Relaxed structures: Fm-3m TiN(100) on P4/mmm MnGa(001)

4 cells of TiN(100) on 5 of MnGa(001), with [01-1] along [120]; the film is strained by +3.3% and +3.3% in the plane and −1.1% along its normal. The learned potential PET-MAD placed the film on the substrate, for up to three pairs of terminations. DFT then relaxed up to 6 Å on each side of the interface, with the rest of the substrate held and the rest of the film rigid, and the same atoms of each slab alone.

The interface (20 Ga, 20 Mn, 24 N and 24 Ti atoms), relaxed in r2SCAN+rVV10:
88
Lattice="2.7659 5.5319 0 -5.5319 2.7659 0 0 0 38.4" pbc="T T F"
Ga -1.383 1.383 6.607
Ga -4.149 4.149 6.607
Ga -1.383 4.149 6.607
Ga 1.383 4.149 6.607
Ga -1.383 6.915 6.607
Mn 0 0 8.428
Mn -2.766 2.766 8.428
Mn 0 2.766 8.428
Mn -2.766 5.532 8.428
Mn 0 5.532 8.428
Ga -1.383 1.383 10.249
Ga -4.149 4.149 10.249
Ga -1.383 4.149 10.249
Ga 1.383 4.149 10.249
Ga -1.383 6.915 10.249
Mn 0 0 12.07
Mn -2.766 2.766 12.07
Mn 0 2.766 12.07
Mn -2.766 5.532 12.07
Mn 0 5.532 12.07
Ga -1.383 1.383 13.891
Ga -4.149 4.149 13.891
Ga -1.383 4.149 13.891
Ga 1.383 4.149 13.891
Ga -1.383 6.915 13.891
Mn -2.759 2.775 15.701
Mn -0.007 2.756 15.701
Mn -2.775 5.539 15.701
Mn 0 5.532 15.675
Mn -2.757 8.291 15.701
Ga -1.392 1.323 17.515
Ga -4.149 4.149 17.534
Ga -1.374 4.208 17.515
Ga 1.324 4.158 17.515
Ga -1.323 6.907 17.515
Mn -0.1 2.668 19.249
Mn -2.664 2.864 19.25
Mn -2.864 5.633 19.249
Mn -2.668 8.197 19.25
Mn 0 5.532 19.442
N -1.384 2.766 21.245
N -2.767 6.915 21.245
N -4.15 4.149 21.378
N -0.001 5.532 21.411
Ti -0.749 0.847 21.479
Ti -3.613 2.018 21.479
Ti 0.846 3.514 21.48
Ti -2.018 4.686 21.48
N -0.692 0.695 23.496
N -3.461 2.076 23.496
Ti -1.384 2.766 23.495
N 0.694 3.457 23.496
Ti -4.149 4.149 23.476
N -2.076 4.838 23.496
Ti -0.001 5.532 23.493
Ti -2.766 6.915 23.495
Ti -0.698 0.716 25.557
Ti -3.482 2.069 25.557
N -1.383 2.766 25.581
Ti 0.716 3.463 25.557
N -4.149 4.149 25.584
Ti -2.07 4.816 25.557
N -0.001 5.532 25.582
N -2.767 6.915 25.581
N -0.69 0.691 27.646
N -3.456 2.074 27.646
N 0.693 3.457 27.646
N -2.073 4.84 27.646
Ti -1.385 2.767 27.669
Ti -4.151 4.15 27.669
Ti -0.002 5.533 27.669
Ti -2.768 6.916 27.669
Ti -0.692 0.691 29.731
Ti -3.458 2.074 29.731
Ti 0.691 3.457 29.731
Ti -2.075 4.84 29.731
N -1.382 2.765 29.751
N -4.148 4.148 29.751
N 0.001 5.531 29.751
N -2.765 6.913 29.751
Ti -1.382 2.765 31.701
Ti -4.148 4.148 31.701
Ti 0.001 5.531 31.701
Ti -2.765 6.914 31.701
N -0.689 0.692 31.852
N -3.455 2.075 31.852
N 0.694 3.458 31.852
N -2.072 4.841 31.852

The strained slab of Fm-3m TiN(100) alone (24 N and 24 Ti atoms), relaxed in r2SCAN+rVV10:
48
Lattice="2.7659 5.5319 0 -5.5319 2.7659 0 0 0 24" pbc="T T F"
N -1.383 2.768 6.76
N -4.149 4.151 6.76
N 0 5.534 6.76
N -2.766 6.917 6.76
Ti -0.692 0.693 6.906
Ti -3.458 2.076 6.906
Ti 0.691 3.459 6.906
Ti -2.075 4.842 6.906
N -0.692 0.693 8.858
N -3.458 2.076 8.858
Ti -1.383 2.768 8.889
N 0.691 3.459 8.858
Ti -4.149 4.151 8.889
N -2.075 4.842 8.858
Ti 0 5.534 8.889
Ti -2.766 6.917 8.889
Ti -0.691 0.693 10.94
Ti -3.457 2.076 10.94
Ti 0.692 3.459 10.94
Ti -2.074 4.842 10.94
N -1.383 2.768 10.977
N -4.149 4.151 10.977
N 0 5.534 10.977
N -2.766 6.917 10.977
N -0.689 0.693 13.031
N -3.455 2.076 13.031
N 0.694 3.459 13.031
N -2.072 4.842 13.031
Ti -1.385 2.769 13.053
Ti -4.151 4.152 13.053
Ti -0.002 5.535 13.053
Ti -2.768 6.918 13.053
Ti -0.691 0.693 15.116
Ti -3.457 2.076 15.116
N -1.381 2.767 15.136
Ti 0.692 3.459 15.116
N -4.147 4.15 15.136
Ti -2.074 4.842 15.116
N 0.002 5.533 15.136
N -2.764 6.916 15.136
Ti -1.381 2.767 17.085
Ti -4.147 4.15 17.085
Ti 0.002 5.533 17.085
Ti -2.764 6.916 17.085
N -0.689 0.694 17.237
N -3.454 2.077 17.237
N 0.694 3.46 17.237
N -2.071 4.843 17.237
